Relaxed surfaces of ClZn2S3HgH (P21/m)

Miller indices refer to the conventional cell with roughly a = 3.9 Å, b = 3.9 Å, c = 21.9 Å, beta = 91.0°. A slab's termination, or an adsorbate's site, needn't be the most stable one. Unless it was free, the lattice is the bulk crystal's, which may come from another functional.

A (001) slab (2 Cl, 2 H, 2 Hg, 6 S and 4 Zn atoms), relaxed in r2SCAN+rVV10:
16
Lattice="3.8552 0 0 0 3.8815 0 0 0 33.66" pbc="T T F"
Cl 1.045 2.911 6.94
Zn 2.972 2.911 8.223
S 2.97 0.97 9.49
Hg 1.042 0.97 11.136
S 1.039 2.911 12.768
Zn 2.97 2.911 14.065
S 2.832 0.97 15.381
H 0.223 0.97 15.898
H 3.056 2.911 17.762
S 0.447 2.911 18.28
Zn 0.309 0.97 19.595
S 2.24 0.97 20.892
Hg 2.237 2.911 22.524
S 0.309 2.911 24.17
Zn 0.307 0.97 25.437
Cl 2.235 0.97 26.72

A (001) slab (2 Cl, 2 H, 2 Hg, 6 S and 4 Zn atoms), relaxed in r2SCAN+rVV10:
16
Lattice="3.8552 0 0 0 3.8815 0 0 0 34.1604" pbc="T T F"
H 3.158 2.911 6.94
S 0.537 2.911 7.483
Zn 0.383 0.97 8.801
S 2.316 0.97 10.1
Hg 2.316 2.911 11.733
S 0.388 2.911 13.378
Zn 0.389 0.97 14.646
Cl 2.316 0.97 15.915
Cl 0.387 2.911 18.245
Zn 2.315 2.911 19.514
S 2.315 0.97 20.782
Hg 0.388 0.97 22.428
S 0.388 2.911 24.06
Zn 2.32 2.911 25.359
S 2.167 0.97 26.678
H 3.401 0.97 27.221

A (001) slab (4 Cl, 4 H, 4 Hg, 12 S and 8 Zn atoms), relaxed in r2SCAN+rVV10 with the first 18 atoms held:
32
Lattice="3.8552 0 0 0 3.8815 0 0 0 55.492" pbc="T T F"
H 0.172 0.97 15.924
H 3.108 2.911 17.736
S 0.505 2.911 18.227
Zn 0.382 0.97 19.542
S 2.312 0.97 20.842
Hg 2.316 2.911 22.439
S 0.387 2.911 24.051
Zn 0.387 0.97 25.326
Cl 2.315 0.97 26.59
Cl 0.389 2.911 28.902
Zn 2.316 2.911 30.166
S 2.316 0.97 31.441
Hg 0.388 0.97 33.053
S 0.391 2.911 34.65
Zn 2.321 2.911 35.95
S 2.199 0.97 37.265
H 3.451 0.97 37.756
H 2.532 2.911 39.568
Cl 1.006 2.911 6.946
Zn 2.934 2.911 8.228
S 2.934 0.97 9.496
Hg 1.008 0.97 11.142
S 1.006 2.911 12.774
Zn 2.938 2.911 14.072
S 2.79 0.97 15.386
S 3.769 2.911 40.106
Zn 3.621 0.97 41.42
S 1.697 0.97 42.718
Hg 1.696 2.911 44.35
S 3.624 2.911 45.996
Zn 3.625 0.97 47.264
Cl 1.697 0.97 48.546

A (001) slab (4 Cl, 4 H, 4 Hg, 12 S and 8 Zn atoms), relaxed in r2SCAN+rVV10 with the first 16 atoms held:
32
Lattice="3.8552 0 0 0 3.8815 0 0 0 55.9924" pbc="T T F"
Cl 0.389 2.911 18.236
Zn 2.316 2.911 19.5
S 2.316 0.97 20.775
Hg 0.388 0.97 22.387
S 0.391 2.911 23.984
Zn 2.321 2.911 25.284
S 2.199 0.97 26.599
H 3.451 0.97 27.09
H 2.532 2.911 28.902
S 3.784 2.911 29.393
Zn 3.662 0.97 30.708
S 1.737 0.97 32.008
Hg 1.74 2.911 33.605
S 3.667 2.911 35.218
Zn 3.667 0.97 36.492
Cl 1.739 0.97 37.756
H 3.158 2.911 6.94
S 0.537 2.911 7.483
Zn 0.383 0.97 8.801
S 2.316 0.97 10.1
Hg 2.316 2.911 11.733
S 0.388 2.911 13.378
Zn 0.389 0.97 14.646
Cl 2.316 0.97 15.915
Cl 3.667 2.911 40.077
Zn 1.739 2.911 41.346
S 1.739 0.97 42.614
Hg 3.667 0.97 44.26
S 3.667 2.911 45.892
Zn 1.744 2.911 47.191
S 1.591 0.97 48.51
H 2.825 0.97 49.053
